Relaxed crystal structures

CdCr3S4 (Pmn21), relaxed in r2SCAN:
{"group": "Pmn2_1", "cell": {"a": 8.962, "b": 5.844, "c": 6.095}, "sites": [["Cr", "4b", 0.2483, 0.1239, 0], ["Cd", "2a", 0, 0.3714, 0.5141], ["Cr", "2a", 0, 0.647, 0.0272], ["S", "2a", 0, 0.2538, 0.9181], ["S", "2a", 0, 0.8015, 0.3937], ["S", "4b", 0.2396, 0.7379, 0.8713]]}

Cd3ZnCr8S16 (P63mc), relaxed in r2SCAN:
{"group": "P6_3mc", "cell": {"a": 7.219, "c": 23.57}, "sites": [["Cr", "6c", 0.5022, 0.4978, 0], ["Cr", "6c", 0.1656, 0.8344, 0.2469], ["Cr", "2a", 0, 0, 0.1165], ["Cr", "2b", "1/3", "2/3", 0.3725], ["Zn", "2b", "1/3", "2/3", 0.1017], ["Cd", "2b", "1/3", "2/3", 0.6555], ["Cd", "2b", "1/3", "2/3", 0.8447], ["Cd", "2a", 0, 0, 0.4057], ["S", "2b", "1/3", "2/3", 0.5504], ["S", "6c", 0.1674, 0.8326, 0.0569], ["S", "2b", "1/3", "2/3", 0.1966], ["S", "6c", 0.8559, 0.1441, 0.1862], ["S", "2a", 0, 0, 0.2991], ["S", "6c", 0.4811, 0.5189, 0.3059], ["S", "2b", "1/3", "2/3", 0.9504], ["S", "6c", 0.1879, 0.8121, 0.4393]]}

Cd7Cr22S40 (C2), relaxed in r2SCAN:
{"group": "C2", "cell": {"a": 22.936, "b": 10.113, "c": 16.198, "beta": 135.46}, "sites": [["Cd", "4c", 0.201, -0.001, 0.8006], ["Cd", "4c", 0.4012, 0, 0.6034], ["Cd", "4c", 0.2993, 0.2509, 0.6993], ["Cd", "2b", 0, 0.7552, 0.5], ["Cr", "4c", 0.0524, 0.1282, 0.9491], ["Cr", "4c", 0.0512, 0.6283, 0.9511], ["Cr", "4c", 0.2526, 0.6259, 0.7533], ["Cr", "4c", 0.4533, 0.6324, 0.5542], ["Cr", "4c", 0.647, 0.624, 0.3454], ["Cr", "4c", 0.8466, 0.6266, 0.1448], ["Cr", "4c", 0.9034, 0.3741, 0.8549], ["Cr", "4c", 0.1024, 0.3814, 0.6555], ["Cr", "4c", 0.3004, 0.3763, 0.4507], ["Cr", "4c", 0.4975, 0.3805, 0.245], ["Cr", "4c", 0.7008, 0.3831, 0.0511], ["S", "4c", 0.0548, 0.8805, 0.9464], ["S", "4c", 0.258, 0.8619, 0.7447], ["S", "4c", 0.4571, 0.8677, 0.5446], ["S", "4c", 0.6553, 0.8605, 0.3413], ["S", "4c", 0.8549, 0.8654, 0.142], ["S", "4c", 0.9059, 0.1347, 0.8587], ["S", "4c", 0.089, 0.1436, 0.6302], ["S", "4c", 0.286, 0.1385, 0.4297], ["S", "4c", 0.4847, 0.1431, 0.2283], ["S", "4c", 0.6883, 0.1454, 0.0343], ["S", "4c", 0.1571, 0.3921, 0.8482], ["S", "4c", 0.3573, 0.3887, 0.6455], ["S", "4c", 0.5541, 0.3949, 0.4402], ["S", "4c", 0.7553, 0.3915, 0.2434], ["S", "4c", 0.9542, 0.3744, 0.0453], ["S", "4c", 0.9954, 0.1185, 0.7532], ["S", "4c", 0.1841, 0.1145, 0.525], ["S", "4c", 0.3835, 0.1176, 0.3264], ["S", "4c", 0.5868, 0.1098, 0.1309], ["S", "4c", 0.803, 0.1207, 0.9436]]}

Cd3NiCr8S16 (P63mc), relaxed in r2SCAN:
{"group": "P6_3mc", "cell": {"a": 7.214, "c": 23.268}, "sites": [["Cr", "6c", 0.5005, 0.4995, 0], ["Cr", "6c", 0.1669, 0.8331, 0.2427], ["Cr", "2a", 0, 0, 0.1134], ["Cr", "2b", "1/3", "2/3", 0.3706], ["Ni", "2b", "1/3", "2/3", 0.0942], ["Cd", "2b", "1/3", "2/3", 0.6551], ["Cd", "2b", "1/3", "2/3", 0.841], ["Cd", "2a", 0, 0, 0.4034], ["S", "2b", "1/3", "2/3", 0.5495], ["S", "6c", 0.1683, 0.8317, 0.0565], ["S", "2b", "1/3", "2/3", 0.189], ["S", "6c", 0.8561, 0.1439, 0.183], ["S", "2a", 0, 0, 0.2961], ["S", "6c", 0.4805, 0.5195, 0.3027], ["S", "2b", "1/3", "2/3", 0.9484], ["S", "6c", 0.1879, 0.8121, 0.4383]]}

Cd3NiCr8S16 (Cmc21), relaxed in r2SCAN:
{"group": "Cmc2_1", "cell": {"a": 7.196, "b": 12.541, "c": 23.261}, "sites": [["Cr", "4a", 0, 0.5049, 0], ["Cr", "8b", 0.7501, 0.7528, 0.0018], ["Cr", "4a", 0, 0.1639, 0.2439], ["Cr", "8b", 0.2501, 0.9138, 0.244], ["Cr", "4a", 0, -0.0034, 0.1142], ["Cr", "4a", 0, 0.3298, 0.3719], ["Ni", "4a", 0, 0.3259, 0.0956], ["Cd", "4a", 0, 0.336, 0.6566], ["Cd", "4a", 0, 0.3369, 0.8423], ["Cd", "4a", 0, -0.0023, 0.4047], ["S", "4a", 0, 0.3308, 0.5508], ["S", "4a", 0, 0.1632, 0.0572], ["S", "8b", 0.2581, 0.9172, 0.0582], ["S", "4a", 0, 0.3302, 0.1907], ["S", "4a", 0, 0.8534, 0.1841], ["S", "8b", 0.284, 0.5687, 0.1843], ["S", "4a", 0, -0.0025, 0.2974], ["S", "4a", 0, 0.4771, 0.3044], ["S", "8b", 0.7213, 0.7568, 0.3039], ["S", "4a", 0, 0.3363, 0.9497], ["S", "4a", 0, 0.1849, 0.4403], ["S", "8b", 0.281, 0.9022, 0.4393]]}

Cd3Cr9TeS15 (Pm), relaxed in r2SCAN:
{"group": "Pm", "cell": {"a": 7.35, "b": 7.375, "c": 10.113, "beta": 89.7}, "sites": [["Cd", "1a", 0, 0, 0], ["Cd", "1b", 0.9364, 0.5, 0.2818], ["Cd", "1a", 0.4885, 0, 0.7539], ["Cr", "1b", 0.4913, 0.5, 0.5015], ["Cr", "1a", 0.2473, 0, 0.382], ["Cr", "1a", 0.7402, 0, 0.3847], ["Cr", "2c", -0.0111, 0.2503, 0.6248], ["Cr", "1b", 0.2393, 0.5, 0.8635], ["Cr", "1b", 0.736, 0.5, 0.8726], ["Cr", "2c", 0.4986, 0.2432, 0.1316], ["S", "1a", 0.2058, 0, 0.618], ["S", "1a", 0.7737, 0, 0.6204], ["S", "2c", 0.9897, 0.2096, 0.3922], ["S", "1a", 0.281, 0, 0.1439], ["S", "1a", 0.7199, 0, 0.1447], ["S", "2c", -0.0115, 0.2849, 0.8601], ["S", "1b", 0.2103, 0.5, 0.6197], ["S", "1b", 0.767, 0.5, 0.626], ["S", "2c", 0.4947, 0.2211, 0.379], ["Te", "1b", 0.2453, 0.5, 0.1266], ["S", "1b", 0.7001, 0.5, 0.1113], ["S", "2c", 0.4884, 0.2829, 0.8911]]}

Cd3Cr9TeS15 (P1), relaxed in r2SCAN:
{"group": "P1", "cell": {"a": 7.243, "b": 7.267, "c": 10.428, "alpha": 89.93, "beta": 89.72, "gamma": 88.36}, "sites": [["Cd", "1a", 0, 0, 0], ["Cd", "1a", 0.935, 0.5024, 0.2775], ["Cd", "1a", 0.4883, 0.0002, 0.7552], ["Cr", "1a", 0.4929, 0.4992, 0.5], ["Cr", "1a", 0.2458, -0.0014, 0.3806], ["Cr", "1a", 0.7414, 0.0013, 0.3832], ["Cr", "1a", 0.9877, 0.2496, 0.6257], ["Cr", "1a", 0.9898, 0.7512, 0.6262], ["Cr", "1a", 0.2376, 0.499, 0.865], ["Cr", "1a", 0.7369, 0.5013, 0.8733], ["Cr", "1a", 0.497, 0.241, 0.1298], ["Cr", "1a", 0.4999, 0.7572, 0.1302], ["S", "1a", 0.2109, -0.0036, 0.6123], ["S", "1a", 0.768, 0.0043, 0.6141], ["S", "1a", 0.9867, 0.215, 0.3978], ["S", "1a", 0.9941, 0.7844, 0.3985], ["S", "1a", 0.2749, 0.0032, 0.1482], ["S", "1a", 0.7262, -0.0045, 0.1489], ["S", "1a", 0.9918, 0.2793, 0.8555], ["S", "1a", 0.9844, 0.7215, 0.8556], ["S", "1a", 0.2215, 0.4878, 0.6325], ["S", "1a", 0.7558, 0.5129, 0.6384], ["S", "1a", 0.4829, 0.2309, 0.3656], ["S", "1a", 0.507, 0.768, 0.3662], ["Te", "1a", 0.2396, 0.5066, 0.1208], ["S", "1a", 0.7034, 0.4936, 0.1074], ["S", "1a", 0.4929, 0.2787, 0.8945], ["S", "1a", 0.483, 0.7216, 0.8948]]}

Cd3Cr9S16 (P63mc), relaxed in r2SCAN:
{"group": "P6_3mc", "cell": {"a": 7.215, "c": 23.575}, "sites": [["Cr", "6c", 0.5008, 0.4992, 0], ["Cr", "6c", 0.1663, 0.8337, 0.2468], ["Cr", "2a", 0, 0, 0.1178], ["Cr", "2b", "1/3", "2/3", 0.3728], ["Cr", "2b", "1/3", "2/3", 0.0963], ["Cd", "2b", "1/3", "2/3", 0.6551], ["Cd", "2b", "1/3", "2/3", 0.8435], ["Cd", "2a", 0, 0, 0.4053], ["S", "2b", "1/3", "2/3", 0.5501], ["S", "6c", 0.166, 0.834, 0.0556], ["S", "2b", "1/3", "2/3", 0.1942], ["S", "6c", 0.8553, 0.1447, 0.1866], ["S", "2a", 0, 0, 0.2991], ["S", "6c", 0.4805, 0.5195, 0.3058], ["S", "2b", "1/3", "2/3", 0.9492], ["S", "6c", 0.188, 0.812, 0.4397]]}

Cd3Cr9S16 (Cmc21), relaxed in r2SCAN:
{"group": "Cmc2_1", "cell": {"a": 7.259, "b": 12.443, "c": 23.515}, "sites": [["Cr", "4a", 0, 0.4926, 0], ["Cr", "8b", 0.7529, 0.7426, -0.0011], ["Cr", "4a", 0, 0.1726, 0.2449], ["Cr", "8b", 0.2492, 0.9236, 0.2461], ["Cr", "4a", 0, -0.0013, 0.116], ["Cr", "4a", 0, 0.341, 0.3719], ["Cr", "4a", 0, 0.3242, 0.0958], ["Cd", "4a", 0, 0.3303, 0.6547], ["Cd", "4a", 0, 0.325, 0.8424], ["Cd", "4a", 0, 0.0063, 0.4046], ["S", "4a", 0, 0.3404, 0.5495], ["S", "4a", 0, 0.1594, 0.0514], ["S", "8b", 0.2458, 0.9074, 0.0567], ["S", "4a", 0, 0.3442, 0.1932], ["S", "4a", 0, 0.8584, 0.1869], ["S", "8b", 0.2855, 0.5776, 0.1847], ["S", "4a", 0, 0.0073, 0.2981], ["S", "4a", 0, 0.4883, 0.3045], ["S", "8b", 0.7193, 0.7661, 0.3049], ["S", "4a", 0, 0.326, 0.9484], ["S", "4a", 0, 0.1952, 0.4385], ["S", "8b", 0.2834, 0.9145, 0.439]]}

Cd7CoCr22S40 (Cm), relaxed in r2SCAN:
{"group": "Cm", "cell": {"a": 12.408, "b": 7.247, "c": 29.689, "beta": 98.18}, "sites": [["Co", "2a", 0.3594, 0, 0.0759], ["Cd", "2a", 0.7714, 0, 0.271], ["Cd", "2a", 0.1193, 0, 0.3192], ["Cd", "2a", 0.8403, 0, 0.478], ["Cd", "2a", 0.5528, 0, 0.6727], ["Cd", "2a", 0.2376, 0, 0.7209], ["Cd", "2a", 0.2872, 0, 0.876], ["Cd", "2a", 0.972, 0, 0.9255], ["Cr", "2a", 0.7086, 0, 0.1234], ["Cr", "2a", 0.512, 0, 0.5203], ["Cr", "2a", 0.4973, 0, 0.0015], ["Cr", "4b", 0.7463, 0.7521, 0.0021], ["Cr", "2a", 0.0314, 0, 0.0907], ["Cr", "2a", 0.2418, 0, 0.1915], ["Cr", "4b", 0.9916, 0.2506, 0.192], ["Cr", "2a", 0.4444, 0, 0.2927], ["Cr", "2a", 0.6434, 0, 0.3952], ["Cr", "4b", 0.8985, 0.7437, 0.3954], ["Cr", "2a", 0.1719, 0, 0.4886], ["Cr", "2a", 0.0309, 0, 0.5941], ["Cr", "4b", 0.779, 0.2518, 0.5951], ["Cr", "2a", 0.8956, 0, 0.6966], ["Cr", "2a", 0.7627, 0, 0.7984], ["Cr", "4b", 0.0124, 0.7502, 0.7985], ["Cr", "2a", 0.6295, 0, 0.8997], ["S", "2a", 0.6758, 0, 0.0444], ["S", "2a", 0.1824, 0, 0.0456], ["S", "4b", 0.9288, 0.2516, 0.0456], ["S", "2a", 0.9027, 0, 0.1465], ["S", "4b", 0.634, 0.2809, 0.1424], ["S", "2a", 0.3946, 0, 0.1508], ["S", "2a", 0.089, 0, 0.2336], ["S", "2a", 0.5742, 0, 0.2392], ["S", "4b", 0.8513, 0.7204, 0.2398], ["S", "2a", 0.3182, 0, 0.3467], ["S", "4b", 0.0358, 0.2839, 0.3462], ["S", "2a", 0.8011, 0, 0.3559], ["S", "2a", 0.4969, 0, 0.4395], ["S", "2a", 1.0006, 0, 0.4367], ["S", "4b", 0.7394, 0.2627, 0.4377], ["S", "2a", 0.3387, 0, 0.5479], ["S", "4b", 0.1028, 0.2192, 0.5426], ["S", "2a", 0.8487, 0, 0.5579], ["S", "2a", 0.2101, 0, 0.6358], ["S", "2a", 0.7295, 0, 0.6426], ["S", "4b", 0.9523, 0.7807, 0.6431], ["S", "2a", 0.0606, 0, 0.7508], ["S", "4b", 0.8393, 0.219, 0.7502], ["S", "2a", 0.5811, 0, 0.7572], ["S", "2a", 0.944, 0, 0.8402], ["S", "2a", 0.4639, 0, 0.8457], ["S", "4b", 0.1858, 0.2805, 0.8462], ["S", "2a", 0.7929, 0, 0.9538], ["S", "4b", 0.0741, 0.7173, 0.9531], ["S", "2a", 0.3147, 0, 0.9609]]}

Cd3Cr9TeS15 (Pm), relaxed in HSE06:
{"group": "Pm", "cell": {"a": 7.369, "b": 7.386, "c": 10.092, "beta": 89.8}, "sites": [["Cd", "1a", 0, 0, 0], ["Cd", "1b", 0.9419, 0.5, 0.279], ["Cd", "1a", 0.4891, 0, 0.754], ["Cr", "1b", 0.4908, 0.5, 0.5016], ["Cr", "1a", 0.2462, 0, 0.3814], ["Cr", "1a", 0.7408, 0, 0.3843], ["Cr", "2c", 0.989, 0.2497, 0.6252], ["Cr", "1b", 0.2395, 0.5, 0.8634], ["Cr", "1b", 0.7372, 0.5, 0.8728], ["Cr", "2c", 0.4995, 0.2423, 0.1316], ["S", "1a", 0.2052, 0, 0.6179], ["S", "1a", 0.7747, 0, 0.6203], ["S", "2c", 0.9895, 0.2094, 0.3922], ["S", "1a", 0.2817, 0, 0.1433], ["S", "1a", 0.7204, 0, 0.1444], ["S", "2c", 0.9892, 0.2856, 0.8608], ["S", "1b", 0.2071, 0.5, 0.6205], ["S", "1b", 0.7699, 0.5, 0.6273], ["S", "2c", 0.4942, 0.2181, 0.3776], ["Te", "1b", 0.2494, 0.5, 0.126], ["S", "1b", 0.7001, 0.5, 0.1118], ["S", "2c", 0.4895, 0.2837, 0.8908]]}

Cd7CoCr22S40 (C2), relaxed in r2SCAN:
{"group": "C2", "cell": {"a": 22.887, "b": 10.29, "c": 15.91, "beta": 134.88}, "sites": [["Co", "2a", 0, -0.0013, 0], ["Cd", "4c", 0.2008, 0.0006, 0.8029], ["Cd", "4c", 0.3984, 0.0004, 0.6], ["Cd", "4c", 0.2988, 0.2487, 0.701], ["Cd", "2b", 0, 0.7493, 0.5], ["Cr", "4c", 0.1001, 0.2514, 0.9006], ["Cr", "4c", 0.048, 0.6263, 0.9491], ["Cr", "4c", 0.2536, 0.6248, 0.7579], ["Cr", "4c", 0.4516, 0.6271, 0.5537], ["Cr", "4c", 0.6476, 0.6232, 0.3433], ["Cr", "4c", 0.8498, 0.625, 0.1464], ["Cr", "4c", 0.9014, 0.3694, 0.8542], ["Cr", "4c", 0.1002, 0.3748, 0.6532], ["Cr", "4c", 0.2999, 0.3744, 0.4491], ["Cr", "4c", 0.5009, 0.3777, 0.2469], ["Cr", "4c", 0.6973, 0.3786, 0.0462], ["S", "4c", 0.0531, 0.8662, 0.9501], ["S", "4c", 0.2582, 0.8573, 0.7495], ["S", "4c", 0.4562, 0.8608, 0.5448], ["S", "4c", 0.6564, 0.8568, 0.3429], ["S", "4c", 0.8599, 0.8594, 0.1488], ["S", "4c", 0.8944, 0.1318, 0.8459], ["S", "4c", 0.0882, 0.1414, 0.633], ["S", "4c", 0.2862, 0.1396, 0.4282], ["S", "4c", 0.4895, 0.1436, 0.234], ["S", "4c", 0.6859, 0.1448, 0.0348], ["S", "4c", 0.1595, 0.3888, 0.858], ["S", "4c", 0.3559, 0.3902, 0.6462], ["S", "4c", 0.5561, 0.3928, 0.4437], ["S", "4c", 0.7572, 0.3922, 0.2437], ["S", "4c", 0.9584, 0.3886, 0.0551], ["S", "4c", 0.9924, 0.1132, 0.7455], ["S", "4c", 0.1863, 0.1096, 0.5294], ["S", "4c", 0.3861, 0.1088, 0.3293], ["S", "4c", 0.589, 0.1036, 0.1342], ["S", "4c", 0.7918, 0.1131, 0.947]]}

Cd7CoCr22S40 (Cm), relaxed in r2SCAN:
{"group": "Cm", "cell": {"a": 12.444, "b": 7.238, "c": 29.573, "beta": 82.23}, "sites": [["Co", "2a", 0.1745, 0, 0.4741], ["Cd", "2a", 0.5714, 0, 0.2739], ["Cd", "2a", 0.2246, 0, 0.3234], ["Cd", "2a", 0.8255, 0, 0.5248], ["Cd", "2a", 0.775, 0, 0.6754], ["Cd", "2a", 0.4264, 0, 0.725], ["Cd", "2a", 0.3745, 0, 0.8795], ["Cd", "2a", 0.0276, 0, 0.9294], ["Cr", "4b", 0.5496, 0.25, 0.1014], ["Cr", "2a", 0.498, 0, 0.0051], ["Cr", "4b", 0.7508, 0.2472, 0.0057], ["Cr", "2a", 0.2996, 0, 0.1014], ["Cr", "2a", 0.1012, 0, 0.1977], ["Cr", "4b", 0.3483, 0.2527, 0.1971], ["Cr", "2a", 0.8982, 0, 0.2988], ["Cr", "2a", 0.6986, 0, 0.4006], ["Cr", "4b", 0.9486, 0.2497, 0.4006], ["Cr", "2a", 0.5, 0, 0.4987], ["Cr", "2a", 0.2999, 0, 0.5982], ["Cr", "4b", 0.5512, 0.2512, 0.5982], ["Cr", "2a", 0.1007, 0, 0.7002], ["Cr", "2a", 0.9008, 0, 0.8021], ["Cr", "4b", 0.1505, 0.2498, 0.8022], ["Cr", "2a", 0.701, 0, 0.9038], ["S", "2a", 0.6428, 0, 0.0523], ["S", "2a", 0.1575, 0, 0.0535], ["S", "4b", 0.9005, 0.2718, 0.0532], ["S", "2a", 0.4416, 0, 0.1492], ["S", "4b", 0.6986, 0.2719, 0.1496], ["S", "2a", 0.9563, 0, 0.1505], ["S", "2a", 0.2551, 0, 0.2381], ["S", "2a", 0.7692, 0, 0.2445], ["S", "4b", 0.489, 0.2814, 0.2452], ["S", "2a", 0.0278, 0, 0.3526], ["S", "4b", 0.3071, 0.2808, 0.3525], ["S", "2a", 0.5448, 0, 0.3593], ["S", "2a", 0.8528, 0, 0.4408], ["S", "2a", 0.3606, 0, 0.4479], ["S", "4b", 0.0945, 0.2669, 0.4482], ["S", "2a", 0.6293, 0, 0.552], ["S", "4b", 0.9091, 0.2812, 0.5517], ["S", "2a", 0.1482, 0, 0.5533], ["S", "2a", 0.4544, 0, 0.6401], ["S", "2a", 0.9718, 0, 0.6458], ["S", "4b", 0.692, 0.281, 0.6462], ["S", "2a", 0.2298, 0, 0.7545], ["S", "4b", 0.5093, 0.2807, 0.7541], ["S", "2a", 0.7469, 0, 0.7605], ["S", "2a", 0.0541, 0, 0.844], ["S", "2a", 0.5712, 0, 0.8499], ["S", "4b", 0.2922, 0.2805, 0.85], ["S", "2a", 0.8297, 0, 0.9583], ["S", "4b", 0.1102, 0.2817, 0.9576], ["S", "2a", 0.3441, 0, 0.9647]]}
